Relaxed structures from a DFT study of CF4 adsorbed on bare Cu2O(111)

They can include metastable forms and reference structures, such as a clean host or a free molecule. Learned potentials proposed many of the starting structures, and made any amorphous part.

A slab (CCu64F4O32), relaxed in r2SCAN+rVV10 with the first 48 atoms held:
101
Lattice="11.9648 0 0 -5.9824 10.3618 0 0 0 26" pbc="T T F"
O 3.5 1.739 5
O 9.482 1.739 5
O 0.509 6.92 5
O 6.491 6.92 5
Cu -1.04 2.603 5.627
Cu 4.942 2.603 5.627
Cu -4.031 7.784 5.627
Cu 1.951 7.784 5.627
Cu 3.378 0.077 5.687
Cu 9.361 0.077 5.687
Cu 2.124 2.662 5.716
Cu 8.107 2.662 5.716
Cu 0.387 5.258 5.687
Cu 6.369 5.258 5.687
Cu -0.867 7.843 5.716
Cu 5.116 7.843 5.716
O 0.505 3.472 6.111
O 6.487 3.472 6.111
O -2.486 8.653 6.111
O 3.496 8.653 6.111
Cu -2.011 4.684 6.224
Cu 3.971 4.684 6.224
Cu -5.002 9.865 6.224
Cu 0.98 9.865 6.224
O -0.15 0.395 7.472
O 5.833 0.395 7.472
O -3.141 5.576 7.472
O 2.841 5.576 7.472
Cu 0.05 3.676 7.914
Cu 6.032 3.676 7.914
Cu -2.941 8.857 7.914
Cu 3.041 8.857 7.914
Cu 1.334 1.229 8.211
Cu 4.325 1.218 8.158
Cu 7.316 1.229 8.211
Cu 10.307 1.218 8.158
Cu -1.658 6.41 8.211
Cu 1.334 6.399 8.158
Cu 4.325 6.41 8.211
Cu 7.316 6.399 8.158
Cu 2.772 3.872 8.253
Cu 8.754 3.872 8.253
Cu -0.219 9.053 8.253
Cu 5.763 9.053 8.253
O 2.842 2.11 8.836
O 8.824 2.11 8.836
O -0.149 7.291 8.836
O 5.833 7.291 8.836
O -0.263 3.75 9.736
O 5.721 3.761 9.737
O -3.232 8.944 9.739
O 2.754 8.932 9.741
Cu 1.252 4.695 10.276
Cu 7.238 4.697 10.281
Cu -4.731 9.896 10.284
Cu 1.261 9.887 10.298
Cu -0.242 2.022 10.424
Cu 5.737 2.032 10.422
Cu -1.744 4.64 10.392
Cu 4.239 4.646 10.397
Cu -3.207 7.217 10.426
Cu 2.776 7.205 10.432
Cu -1.726 9.814 10.377
Cu 4.253 9.799 10.398
Cu 2.731 1.807 10.664
Cu 8.698 1.818 10.661
Cu -0.147 6.992 10.665
Cu 5.838 7.007 10.665
O 5.731 0.309 11.094
O 11.708 0.302 11.109
O 2.753 5.482 11.104
O 8.742 5.493 11.094
Cu 2.454 4.04 12.318
Cu 8.435 4.105 12.363
Cu 0.039 9.275 12.358
Cu 6.104 9.29 12.378
O 2.647 1.267 12.46
O 8.59 1.327 12.464
O -0.098 6.463 12.46
O 5.876 6.51 12.466
Cu 5.869 4.702 12.849
Cu 1.119 2.171 12.93
Cu 7.074 2.238 12.948
Cu 4.129 2.278 12.887
Cu 10.1 2.296 12.886
Cu -0.128 4.657 12.852
Cu 1.405 7.409 12.931
Cu -1.586 7.454 12.9
Cu 4.38 7.52 12.86
Cu -3.308 9.834 12.889
Cu 2.625 9.887 12.871
Cu 7.407 7.391 12.961
O -0.348 3.008 13.545
O 2.876 8.237 13.549
O 5.601 3.064 13.561
O -3.077 8.19 13.591
F 2.64 5.196 14.923
F 4.638 5.8 15.504
C 3.54 5.178 15.91
F 3.822 3.928 16.215
F 3.041 5.8 16.96

A slab (CCu64F4O32), relaxed in r2SCAN+rVV10 with the first 48 atoms held:
101
Lattice="11.9648 0 0 -5.9824 10.3618 0 0 0 26" pbc="T T F"
O 3.5 1.739 5
O 9.482 1.739 5
O 0.509 6.92 5
O 6.491 6.92 5
Cu -1.04 2.603 5.627
Cu 4.942 2.603 5.627
Cu -4.031 7.784 5.627
Cu 1.951 7.784 5.627
Cu 3.378 0.077 5.687
Cu 9.361 0.077 5.687
Cu 2.124 2.662 5.716
Cu 8.107 2.662 5.716
Cu 0.387 5.258 5.687
Cu 6.369 5.258 5.687
Cu -0.867 7.843 5.716
Cu 5.116 7.843 5.716
O 0.505 3.472 6.111
O 6.487 3.472 6.111
O -2.486 8.653 6.111
O 3.496 8.653 6.111
Cu -2.011 4.684 6.224
Cu 3.971 4.684 6.224
Cu -5.002 9.865 6.224
Cu 0.98 9.865 6.224
O -0.15 0.395 7.472
O 5.833 0.395 7.472
O -3.141 5.576 7.472
O 2.841 5.576 7.472
Cu 0.05 3.676 7.914
Cu 6.032 3.676 7.914
Cu -2.941 8.857 7.914
Cu 3.041 8.857 7.914
Cu 1.334 1.229 8.211
Cu 4.325 1.218 8.158
Cu 7.316 1.229 8.211
Cu 10.307 1.218 8.158
Cu -1.658 6.41 8.211
Cu 1.334 6.399 8.158
Cu 4.325 6.41 8.211
Cu 7.316 6.399 8.158
Cu 2.772 3.872 8.253
Cu 8.754 3.872 8.253
Cu -0.219 9.053 8.253
Cu 5.763 9.053 8.253
O 2.842 2.11 8.836
O 8.824 2.11 8.836
O -0.149 7.291 8.836
O 5.833 7.291 8.836
O 5.72 3.749 9.739
O -0.261 3.759 9.737
O -3.23 8.944 9.739
O 2.751 8.938 9.739
Cu 1.26 4.698 10.268
Cu 7.235 4.69 10.282
Cu -4.727 9.895 10.295
Cu 1.257 9.898 10.289
Cu -0.244 2.033 10.425
Cu 5.737 2.023 10.431
Cu -1.745 4.646 10.386
Cu 4.241 4.633 10.404
Cu -3.205 7.216 10.425
Cu 2.772 7.209 10.424
Cu -1.729 9.813 10.392
Cu 4.254 9.808 10.385
Cu 2.718 1.823 10.66
Cu 8.704 1.809 10.662
Cu -0.156 6.993 10.668
Cu 5.847 7.004 10.666
O 5.729 0.302 11.112
O 11.707 0.31 11.1
O 2.759 5.486 11.1
O 8.737 5.491 11.09
Cu 0.077 9.232 12.33
Cu 2.398 4.114 12.372
Cu 8.458 4.093 12.354
Cu 6.055 9.29 12.371
O 2.625 1.335 12.461
O 8.601 1.285 12.458
O -0.123 6.455 12.464
O 5.903 6.507 12.469
Cu -3.35 9.888 12.849
Cu 7.098 2.226 12.932
Cu 4.122 2.345 12.859
Cu 10.089 2.277 12.903
Cu -0.152 4.66 12.889
Cu 5.883 4.705 12.874
Cu 1.407 7.358 12.935
Cu -1.605 7.468 12.884
Cu 4.392 7.478 12.882
Cu 2.649 9.842 12.857
Cu 1.095 2.216 12.956
Cu 7.417 7.423 12.956
O 2.878 8.192 13.545
O -0.384 3.015 13.589
O 5.628 3.055 13.552
O -3.075 8.253 13.566
F 5.711 0.012 14.935
F 3.74 0.742 15.463
C 4.839 0.168 15.934
F -1.44 9.35 16.44
F 5.377 0.937 16.86

A slab (CCu64F4O32), relaxed in r2SCAN+rVV10 with the first 48 atoms held:
101
Lattice="11.9648 0 0 -5.9824 10.3618 0 0 0 26" pbc="T T F"
O 3.5 1.739 5
O 9.482 1.739 5
O 0.509 6.92 5
O 6.491 6.92 5
Cu -1.04 2.603 5.627
Cu 4.942 2.603 5.627
Cu -4.031 7.784 5.627
Cu 1.951 7.784 5.627
Cu 3.378 0.077 5.687
Cu 9.361 0.077 5.687
Cu 2.124 2.662 5.716
Cu 8.107 2.662 5.716
Cu 0.387 5.258 5.687
Cu 6.369 5.258 5.687
Cu -0.867 7.843 5.716
Cu 5.116 7.843 5.716
O 0.505 3.472 6.111
O 6.487 3.472 6.111
O -2.486 8.653 6.111
O 3.496 8.653 6.111
Cu -2.011 4.684 6.224
Cu 3.971 4.684 6.224
Cu -5.002 9.865 6.224
Cu 0.98 9.865 6.224
O -0.15 0.395 7.472
O 5.833 0.395 7.472
O -3.141 5.576 7.472
O 2.841 5.576 7.472
Cu 0.05 3.676 7.914
Cu 6.032 3.676 7.914
Cu -2.941 8.857 7.914
Cu 3.041 8.857 7.914
Cu 1.334 1.229 8.211
Cu 4.325 1.218 8.158
Cu 7.316 1.229 8.211
Cu 10.307 1.218 8.158
Cu -1.658 6.41 8.211
Cu 1.334 6.399 8.158
Cu 4.325 6.41 8.211
Cu 7.316 6.399 8.158
Cu 2.772 3.872 8.253
Cu 8.754 3.872 8.253
Cu -0.219 9.053 8.253
Cu 5.763 9.053 8.253
O 2.842 2.11 8.836
O 8.824 2.11 8.836
O -0.149 7.291 8.836
O 5.833 7.291 8.836
O 5.719 3.746 9.738
O -0.26 3.767 9.737
O -3.232 8.95 9.739
O 2.752 8.938 9.739
Cu 1.265 4.701 10.267
Cu 7.23 4.69 10.284
Cu -4.729 9.899 10.298
Cu 1.258 9.901 10.285
Cu -0.245 2.041 10.424
Cu 5.737 2.019 10.43
Cu 4.242 4.631 10.408
Cu -1.746 4.653 10.382
Cu -3.205 7.221 10.423
Cu 2.771 7.21 10.427
Cu -1.731 9.815 10.395
Cu 4.254 9.809 10.384
Cu 2.716 1.833 10.663
Cu 8.702 1.808 10.662
Cu -0.151 6.994 10.668
Cu 5.845 7.013 10.666
O 5.729 0.3 11.114
O 11.704 0.319 11.096
O 2.763 5.488 11.104
O 8.733 5.495 11.085
Cu 0.093 9.225 12.322
Cu 2.38 4.131 12.385
Cu 8.471 4.097 12.35
Cu 6.052 9.315 12.384
O 8.594 1.281 12.457
O 2.617 1.362 12.47
O -0.121 6.45 12.463
O 5.904 6.535 12.471
Cu -3.356 9.915 12.85
Cu 7.096 2.237 12.921
Cu 10.077 2.274 12.914
Cu 4.116 2.365 12.864
Cu -0.166 4.658 12.898
Cu 5.886 4.731 12.861
Cu 1.408 7.351 12.944
Cu 7.421 7.447 12.949
Cu -1.604 7.469 12.864
Cu 4.39 7.496 12.891
Cu 2.644 9.841 12.866
Cu 1.08 2.229 12.968
O 5.631 3.08 13.532
O -3.064 8.274 13.544
O -0.403 3.018 13.605
O 2.871 8.193 13.561
F 5.413 0.083 14.783
F -0.938 8.611 15.877
C -1.078 9.924 15.905
F -2.357 10.243 15.987
F 5.556 0.058 16.94

A slab (CCu64F4O32), relaxed in r2SCAN+rVV10 with the first 48 atoms held:
101
Lattice="11.9648 0 0 -5.9824 10.3618 0 0 0 26" pbc="T T F"
O 3.5 1.739 5
O 9.482 1.739 5
O 0.509 6.92 5
O 6.491 6.92 5
Cu -1.04 2.603 5.627
Cu 4.942 2.603 5.627
Cu -4.031 7.784 5.627
Cu 1.951 7.784 5.627
Cu 3.378 0.077 5.687
Cu 9.361 0.077 5.687
Cu 2.124 2.662 5.716
Cu 8.107 2.662 5.716
Cu 0.387 5.258 5.687
Cu 6.369 5.258 5.687
Cu -0.867 7.843 5.716
Cu 5.116 7.843 5.716
O 0.505 3.472 6.111
O 6.487 3.472 6.111
O -2.486 8.653 6.111
O 3.496 8.653 6.111
Cu -2.011 4.684 6.224
Cu 3.971 4.684 6.224
Cu -5.002 9.865 6.224
Cu 0.98 9.865 6.224
O -0.15 0.395 7.472
O 5.833 0.395 7.472
O -3.141 5.576 7.472
O 2.841 5.576 7.472
Cu 0.05 3.676 7.914
Cu 6.032 3.676 7.914
Cu -2.941 8.857 7.914
Cu 3.041 8.857 7.914
Cu 1.334 1.229 8.211
Cu 4.325 1.218 8.158
Cu 7.316 1.229 8.211
Cu 10.307 1.218 8.158
Cu -1.658 6.41 8.211
Cu 1.334 6.399 8.158
Cu 4.325 6.41 8.211
Cu 7.316 6.399 8.158
Cu 2.772 3.872 8.253
Cu 8.754 3.872 8.253
Cu -0.219 9.053 8.253
Cu 5.763 9.053 8.253
O 2.842 2.11 8.836
O 8.824 2.11 8.836
O -0.149 7.291 8.836
O 5.833 7.291 8.836
O -0.264 3.749 9.738
O 5.72 3.76 9.737
O -3.229 8.936 9.739
O 2.75 8.947 9.739
Cu 1.25 4.691 10.282
Cu 7.242 4.698 10.268
Cu -4.722 9.899 10.286
Cu 1.254 9.897 10.296
Cu -0.246 2.023 10.43
Cu 5.737 2.034 10.425
Cu -1.743 4.633 10.404
Cu 4.236 4.648 10.385
Cu -3.21 7.208 10.426
Cu 2.777 7.219 10.424
Cu -1.728 9.807 10.387
Cu 4.253 9.816 10.389
Cu 2.723 1.809 10.661
Cu 8.704 1.822 10.663
Cu -0.144 7.006 10.665
Cu 5.827 6.991 10.667
O 5.724 0.313 11.102
O 11.713 0.302 11.108
O 2.752 5.493 11.088
O 8.74 5.485 11.101
Cu 6.057 9.223 12.317
Cu 2.48 4.095 12.351
Cu 8.381 4.109 12.37
Cu 0.07 9.293 12.374
O 2.616 1.284 12.455
O 8.609 1.331 12.467
O 5.859 6.448 12.463
O -0.094 6.512 12.468
Cu 1.114 2.231 12.922
Cu 4.104 2.275 12.904
Cu 10.102 2.34 12.87
Cu -0.107 4.71 12.868
Cu 5.829 4.653 12.889
Cu 1.425 7.421 12.95
Cu 7.385 7.356 12.94
Cu -1.601 7.484 12.887
Cu 4.375 7.46 12.877
Cu -3.34 9.84 12.852
Cu 2.633 9.887 12.861
Cu 7.077 2.212 12.958
O -0.354 3.06 13.546
O 5.597 3.009 13.591
O -3.115 8.195 13.556
O 2.903 8.243 13.555
F 11.245 0.043 14.84
F 1.257 0.493 15.601
C -5.845 10.188 15.839
F 6.379 8.895 15.914
F 11.567 0.244 16.969
